Relaxed structures from a DFT study of WF6 adsorbed on bare NiAl(110)

They can include metastable forms and reference structures, such as a clean host or a free molecule. Learned potentials proposed many of the starting structures, and made any amorphous part.

A slab (Al32F6Ni32W), relaxed in r2SCAN+rVV10 with the first 32 atoms held:
71
Lattice="11.4299 0 0 -5.7149 8.0822 0 0 0 27" pbc="T T F"
Al 1.429 0 5
Al 4.286 0 5
Al 7.144 0 5
Al 10.001 0 5
Ni 0 2.021 5
Ni 2.857 2.021 5
Ni 5.715 2.021 5
Ni 8.572 2.021 5
Al -1.429 4.041 5
Al 1.429 4.041 5
Al 4.286 4.041 5
Al 7.144 4.041 5
Ni -2.857 6.062 5
Ni 0 6.062 5
Ni 2.857 6.062 5
Ni 5.715 6.062 5
Ni 0 0 7.021
Ni 2.857 0 7.021
Ni 5.715 0 7.021
Ni 8.572 0 7.021
Al -1.429 2.021 7.021
Al 1.429 2.021 7.021
Al 4.286 2.021 7.021
Al 7.144 2.021 7.021
Ni -2.857 4.041 7.021
Ni 0 4.041 7.021
Ni 2.857 4.041 7.021
Ni 5.715 4.041 7.021
Al -4.286 6.062 7.021
Al -1.429 6.062 7.021
Al 1.429 6.062 7.021
Al 4.286 6.062 7.021
Al 1.429 -0.001 9.032
Al 7.144 0 9.03
Al 10.002 0.001 9.039
Ni 5.714 2.018 8.998
Ni 8.576 2.019 9.002
Al -1.428 4.041 9.012
Al 1.427 4.047 9.038
Al 4.286 4.04 9.013
Al 7.145 4.034 9.038
Ni -0.003 6.063 9.001
Ni 2.858 6.063 8.998
Al -1.43 8.081 9.04
Ni 0.02 2.018 9.057
Ni 2.836 2.017 9.056
Ni -2.877 6.063 9.058
Ni 5.736 6.064 9.055
Ni 2.841 -0.001 10.933
Ni 5.734 0 10.933
Ni -2.834 4.043 10.913
Ni -0.021 4.036 10.914
Ni 2.877 4.037 10.914
Ni 5.694 4.042 10.913
Ni -5.702 8.079 10.93
Ni 2.84 8.08 10.933
Al 4.314 2.016 11.114
Al 7.147 2.035 11.138
Al 9.972 2.019 11.122
Al 1.425 6.046 11.138
Al -1.399 6.061 11.121
Al 4.257 6.063 11.114
Al 1.427 2.044 11.297
Al 7.146 6.034 11.294
F 1.44 1.869 13.093
F -4.288 6.194 13.091
F 11.038 0.004 13.898
F -2.444 8.059 13.903
W -4.276 8.071 14.046
F 1.444 1.279 15.365
F -4.282 6.78 15.363

A slab (Al32F6Ni32W), relaxed in r2SCAN+rVV10 with the first 32 atoms held:
71
Lattice="11.4299 0 0 -5.7149 8.0822 0 0 0 27" pbc="T T F"
Al 1.429 0 5
Al 4.286 0 5
Al 7.144 0 5
Al 10.001 0 5
Ni 0 2.021 5
Ni 2.857 2.021 5
Ni 5.715 2.021 5
Ni 8.572 2.021 5
Al -1.429 4.041 5
Al 1.429 4.041 5
Al 4.286 4.041 5
Al 7.144 4.041 5
Ni -2.857 6.062 5
Ni 0 6.062 5
Ni 2.857 6.062 5
Ni 5.715 6.062 5
Ni 0 0 7.021
Ni 2.857 0 7.021
Ni 5.715 0 7.021
Ni 8.572 0 7.021
Al -1.429 2.021 7.021
Al 1.429 2.021 7.021
Al 4.286 2.021 7.021
Al 7.144 2.021 7.021
Ni -2.857 4.041 7.021
Ni 0 4.041 7.021
Ni 2.857 4.041 7.021
Ni 5.715 4.041 7.021
Al -4.286 6.062 7.021
Al -1.429 6.062 7.021
Al 1.429 6.062 7.021
Al 4.286 6.062 7.021
Al 1.447 0.009 9.012
Al 4.29 0.018 9.003
Ni 5.714 2.028 8.998
Ni 8.579 1.999 9.021
Ni 2.84 2.067 9.028
Al -1.44 4.034 8.987
Al 7.155 4.05 9.037
Al 1.411 4.058 9.037
Al 4.301 4.055 9.018
Ni 2.863 6.068 8.998
Ni 5.736 6.066 9.007
Al 1.407 8.076 9.01
Al 4.288 8.081 9.025
Ni 0.003 2.032 9.108
Ni -0.056 6.047 9.077
Ni -2.832 6.077 9.146
Ni 5.675 0.005 10.911
Ni 2.906 0.109 10.873
Ni -2.801 3.981 10.877
Ni 2.894 4.077 10.89
Ni 5.722 4.063 10.925
Ni -5.671 8.073 10.87
Ni 2.811 8.067 10.898
Ni -0.094 4.11 10.976
Al 7.122 2.024 11.122
Al 4.312 2.06 11.147
Al 1.439 6.08 11.076
Al 4.304 6.089 11.143
Al 9.972 1.931 11.235
Al 7.128 6.064 11.215
Al 1.453 2.047 11.299
Al -1.478 6.176 11.634
F -3.136 6.136 12.613
F -1.173 2.002 13.058
F 1.202 2.352 13.125
W -0.239 3.83 13.234
F -0.698 5.904 13.267
F -1.882 3.999 14.071
F 1.211 4.579 14.092

A slab (Al32F6Ni32W, net moment 1.1 μB), relaxed in r2SCAN+rVV10 with the first 32 atoms held:
71
Lattice="11.4299 0 0 -5.7149 8.0822 0 0 0 27" pbc="T T F"
Al 1.429 0 5
Al 4.286 0 5
Al 7.144 0 5
Al 10.001 0 5
Ni 0 2.021 5
Ni 2.857 2.021 5
Ni 5.715 2.021 5
Ni 8.572 2.021 5
Al -1.429 4.041 5
Al 1.429 4.041 5
Al 4.286 4.041 5
Al 7.144 4.041 5
Ni -2.857 6.062 5
Ni 0 6.062 5
Ni 2.857 6.062 5
Ni 5.715 6.062 5
Ni 0 0 7.021
Ni 2.857 0 7.021
Ni 5.715 0 7.021
Ni 8.572 0 7.021
Al -1.429 2.021 7.021
Al 1.429 2.021 7.021
Al 4.286 2.021 7.021
Al 7.144 2.021 7.021
Ni -2.857 4.041 7.021
Ni 0 4.041 7.021
Ni 2.857 4.041 7.021
Ni 5.715 4.041 7.021
Al -4.286 6.062 7.021
Al -1.429 6.062 7.021
Al 1.429 6.062 7.021
Al 4.286 6.062 7.021
Al 1.427 0.018 9.005
Al 10.002 0.007 9.04
Ni 0.003 2.035 9.043
Ni 5.71 2.005 9.04
Ni 8.554 2.011 9.001
Al -1.475 4.041 8.986
Al 4.351 4.039 8.952
Al 7.143 4.039 9.027
Ni 0.001 6.046 9.05
Ni -2.878 6.071 9.001
Ni 5.71 6.075 9.039
Al -1.429 8.075 9.037
Al 1.425 8.063 9.003
Ni 2.88 2.035 9.09
Al 1.422 4.042 9.083
Ni 2.884 6.046 9.089
Ni 3.069 4.043 10.839
Ni 0.044 0.041 10.917
Ni 2.807 0.015 10.895
Ni -0.195 4.036 10.864
Ni 5.728 4.044 10.923
Ni 8.544 4.041 10.93
Ni 0.04 8.044 10.914
Ni 2.81 8.068 10.892
Al 7.146 2.007 11.147
Al 9.952 1.986 11.14
Al -4.281 6.073 11.146
Al -1.478 6.099 11.144
Al 4.324 1.932 11.303
Al 1.419 2.093 11.29
Al 1.414 6 11.276
Al 4.322 6.149 11.32
F 1.636 2.707 12.98
F 1.622 5.366 12.953
F 3.984 2.087 13.126
F 3.977 5.999 13.142
W 3.329 4.039 13.231
F 5.084 4.034 13.806
F 2.412 4.087 14.867

A slab (Al32F6Ni32W, net moment 0.4 μB), relaxed in rev-vdW-DF2 with the first 32 atoms held:
71
Lattice="11.5225 0 0 -5.7612 8.1476 0 0 0 27.2187" pbc="T T F"
Al 1.441 0 5.04
Al 4.321 0 5.04
Al 7.202 0 5.04
Al 10.082 0 5.04
Ni 0 2.037 5.04
Ni 2.88 2.037 5.04
Ni 5.761 2.037 5.04
Ni 8.641 2.037 5.04
Al -1.441 4.074 5.04
Al 1.441 4.074 5.04
Al 4.321 4.074 5.04
Al 7.202 4.074 5.04
Ni -2.88 6.111 5.04
Ni 0 6.111 5.04
Ni 2.88 6.111 5.04
Ni 5.761 6.111 5.04
Ni 0 0 7.078
Ni 2.88 0 7.078
Ni 5.761 0 7.078
Ni 8.641 0 7.078
Al -1.441 2.037 7.078
Al 1.441 2.037 7.078
Al 4.321 2.037 7.078
Al 7.202 2.037 7.078
Ni -2.88 4.074 7.078
Ni 0 4.074 7.078
Ni 2.88 4.074 7.078
Ni 5.761 4.074 7.078
Al -4.321 6.111 7.078
Al -1.441 6.111 7.078
Al 1.441 6.111 7.078
Al 4.321 6.111 7.078
Al 4.393 4.073 9.024
Al 1.438 0.028 9.08
Al 10.085 0.007 9.114
Ni 5.765 2.019 9.107
Ni 8.621 2.023 9.072
Ni -0.001 2.055 9.114
Al -1.497 4.075 9.057
Al 7.2 4.073 9.102
Ni -2.905 6.128 9.073
Ni -0.006 6.094 9.124
Ni 5.763 6.13 9.104
Al -1.444 8.144 9.11
Al 1.44 8.122 9.078
Ni 2.904 2.063 9.169
Al 1.434 4.078 9.168
Ni 2.914 6.087 9.174
Ni -0.213 4.068 10.949
Ni 3.116 4.078 10.946
Ni 2.827 0.016 10.986
Ni 0.043 0.051 11.015
Ni 5.776 4.079 11.022
Ni 8.6 4.077 11.027
Ni 0.038 8.108 11.003
Ni 2.839 8.139 10.984
Al 10.031 2.008 11.246
Al -1.494 6.149 11.247
Al 7.202 2.023 11.251
Al -4.321 6.126 11.252
Al 4.363 1.938 11.381
Al 1.435 2.123 11.393
Al 1.425 6.055 11.356
Al 4.362 6.212 11.424
F 1.622 5.394 13.035
F 1.665 2.739 13.116
F 4.015 2.111 13.25
W 3.377 4.061 13.301
F 3.987 6.039 13.274
F 5.151 4.067 13.883
F 2.512 4.196 14.973

A slab (Al32F6Ni32W, net moment 0.9 μB), relaxed in vdW-DF2 with the first 32 atoms held:
71
Lattice="11.7522 0 0 -5.8761 8.3101 0 0 0 27.7614" pbc="T T F"
Al 1.469 0 5.141
Al 4.407 0 5.141
Al 7.346 0 5.141
Al 10.283 0 5.141
Ni 0 2.078 5.141
Ni 2.938 2.078 5.141
Ni 5.876 2.078 5.141
Ni 8.814 2.078 5.141
Al -1.469 4.155 5.141
Al 1.469 4.155 5.141
Al 4.407 4.155 5.141
Al 7.346 4.155 5.141
Ni -2.938 6.233 5.141
Ni 0 6.233 5.141
Ni 2.938 6.233 5.141
Ni 5.876 6.233 5.141
Ni 0 0 7.219
Ni 2.938 0 7.219
Ni 5.876 0 7.219
Ni 8.814 0 7.219
Al -1.469 2.078 7.219
Al 1.469 2.078 7.219
Al 4.407 2.078 7.219
Al 7.346 2.078 7.219
Ni -2.938 4.155 7.219
Ni 0 4.155 7.219
Ni 2.938 4.155 7.219
Ni 5.876 4.155 7.219
Al -4.407 6.233 7.219
Al -1.469 6.233 7.219
Al 1.469 6.233 7.219
Al 4.407 6.233 7.219
Ni 5.875 2.114 9.247
Ni 8.812 2.082 9.238
Ni -2.967 6.246 9.231
Al 1.5 8.303 9.231
Al 1.452 0.009 9.276
Al 4.394 0.003 9.282
Al 10.291 0.017 9.297
Ni 0.016 2.075 9.252
Al -1.508 4.168 9.251
Al 1.496 4.176 9.331
Al 4.421 4.159 9.264
Al 7.346 4.17 9.299
Ni 2.989 6.228 9.296
Ni 5.867 6.247 9.271
Ni 2.918 2.098 9.409
Ni -0.005 6.233 9.365
Ni 5.962 0.12 11.114
Ni -0.105 4.016 11.13
Ni 8.788 0.017 11.23
Ni 5.87 4.228 11.242
Ni -2.981 8.291 11.21
Ni -0.005 0.013 11.27
Ni -2.933 4.202 11.263
Ni 3.079 4.319 11.317
Al 4.457 2.024 11.504
Al 7.375 2.143 11.464
Al 10.234 2.051 11.488
Al -4.4 6.255 11.505
Al 1.434 6.264 11.527
Al -1.462 6.257 11.562
Al 1.431 2.073 11.685
Al 4.407 6.405 11.893
F 0.009 6.193 12.829
F 4.235 2.039 13.364
F 1.801 2.53 13.46
W 3.432 3.973 13.686
F 4.059 6.101 13.669
F 5.21 4.032 14.377
F 1.998 4.816 14.571

A slab (Al32F6Ni32W), relaxed in rev-vdW-DF2 with the first 32 atoms held:
71
Lattice="11.5225 0 0 -5.7612 8.1476 0 0 0 27.2187" pbc="T T F"
Al 1.441 0 5.04
Al 4.321 0 5.04
Al 7.202 0 5.04
Al 10.082 0 5.04
Ni 0 2.037 5.04
Ni 2.88 2.037 5.04
Ni 5.761 2.037 5.04
Ni 8.641 2.037 5.04
Al -1.441 4.074 5.04
Al 1.441 4.074 5.04
Al 4.321 4.074 5.04
Al 7.202 4.074 5.04
Ni -2.88 6.111 5.04
Ni 0 6.111 5.04
Ni 2.88 6.111 5.04
Ni 5.761 6.111 5.04
Ni 0 0 7.078
Ni 2.88 0 7.078
Ni 5.761 0 7.078
Ni 8.641 0 7.078
Al -1.441 2.037 7.078
Al 1.441 2.037 7.078
Al 4.321 2.037 7.078
Al 7.202 2.037 7.078
Ni -2.88 4.074 7.078
Ni 0 4.074 7.078
Ni 2.88 4.074 7.078
Ni 5.761 4.074 7.078
Al -4.321 6.111 7.078
Al -1.441 6.111 7.078
Al 1.441 6.111 7.078
Al 4.321 6.111 7.078
Al 1.46 0.009 9.085
Al 4.328 0.012 9.075
Ni 5.761 2.043 9.071
Ni 8.646 2.015 9.089
Ni 2.866 2.084 9.095
Al -1.45 4.07 9.061
Al 1.42 4.086 9.115
Al 4.338 4.089 9.091
Al 7.211 4.084 9.111
Ni -0.049 6.092 9.139
Ni 2.883 6.114 9.069
Ni 5.781 6.117 9.074
Al 1.417 8.141 9.086
Al 4.319 8.144 9.099
Ni 0 2.047 9.185
Ni -2.857 6.125 9.232
Ni 5.717 0.002 11.005
Ni 2.937 0.115 10.959
Ni -2.824 4.009 10.961
Ni 2.92 4.109 10.979
Ni 5.769 4.094 11.019
Ni -5.718 8.135 10.958
Ni 2.83 8.129 10.992
Ni -0.102 4.146 11.076
Al 7.18 2.039 11.226
Al 1.442 6.127 11.175
Al 4.338 6.137 11.245
Al 10.053 1.947 11.329
Al 4.348 2.078 11.252
Al 7.182 6.112 11.319
Al 1.465 2.06 11.389
Al -1.503 6.231 11.76
F -3.186 6.18 12.748
F -1.178 2.015 13.17
F 1.221 2.368 13.24
W -0.227 3.855 13.364
F -0.695 5.952 13.393
F -1.87 4.022 14.229
F 1.245 4.626 14.194

A slab (Al32F6Ni32W), relaxed in vdW-DF2 with the first 32 atoms held:
71
Lattice="11.7522 0 0 -5.8761 8.3101 0 0 0 27.7614" pbc="T T F"
Al 1.469 0 5.141
Al 4.407 0 5.141
Al 7.346 0 5.141
Al 10.283 0 5.141
Ni 0 2.078 5.141
Ni 2.938 2.078 5.141
Ni 5.876 2.078 5.141
Ni 8.814 2.078 5.141
Al -1.469 4.155 5.141
Al 1.469 4.155 5.141
Al 4.407 4.155 5.141
Al 7.346 4.155 5.141
Ni -2.938 6.233 5.141
Ni 0 6.233 5.141
Ni 2.938 6.233 5.141
Ni 5.876 6.233 5.141
Ni 0 0 7.219
Ni 2.938 0 7.219
Ni 5.876 0 7.219
Ni 8.814 0 7.219
Al -1.469 2.078 7.219
Al 1.469 2.078 7.219
Al 4.407 2.078 7.219
Al 7.346 2.078 7.219
Ni -2.938 4.155 7.219
Ni 0 4.155 7.219
Ni 2.938 4.155 7.219
Ni 5.876 4.155 7.219
Al -4.407 6.233 7.219
Al -1.469 6.233 7.219
Al 1.469 6.233 7.219
Al 4.407 6.233 7.219
Ni 2.946 2.118 9.247
Ni 5.865 2.069 9.243
Ni 8.819 2.095 9.249
Al 4.461 4.181 9.227
Al 7.329 4.162 9.241
Ni -0.024 6.234 9.221
Ni 2.928 6.222 9.249
Al 7.316 0.007 9.292
Ni 5.896 6.259 9.258
Al -4.391 8.307 9.264
Al -1.459 8.29 9.262
Al 4.381 8.287 9.275
Ni -0.034 2.095 9.368
Al 1.433 4.153 9.352
Ni -2.923 6.24 9.387
Al -1.421 4.191 9.479
Ni 3.129 4.243 11.143
Ni 0.015 0.029 11.193
Ni 2.998 0.148 11.196
Ni 8.606 4.096 11.199
Ni 5.89 4.193 11.245
Ni 2.867 8.236 11.24
Ni -0.102 8.294 11.277
Al 10.124 1.922 11.435
Al 1.517 2.06 11.423
Al 1.416 6.224 11.356
Al 7.258 2.018 11.468
Al 4.431 2.14 11.482
Al 4.451 6.286 11.506
Al -4.396 6.261 11.646
Ni -1.016 5.709 11.686
F 1.021 3.178 12.864
F -1.418 2.6 13.189
Al -2.101 7.353 13.176
F -3.772 6.554 13.405
W -0.538 4.442 13.547
F 0.817 5.423 14.42
F -1.976 4.783 14.723
F -1.622 7.923 14.678
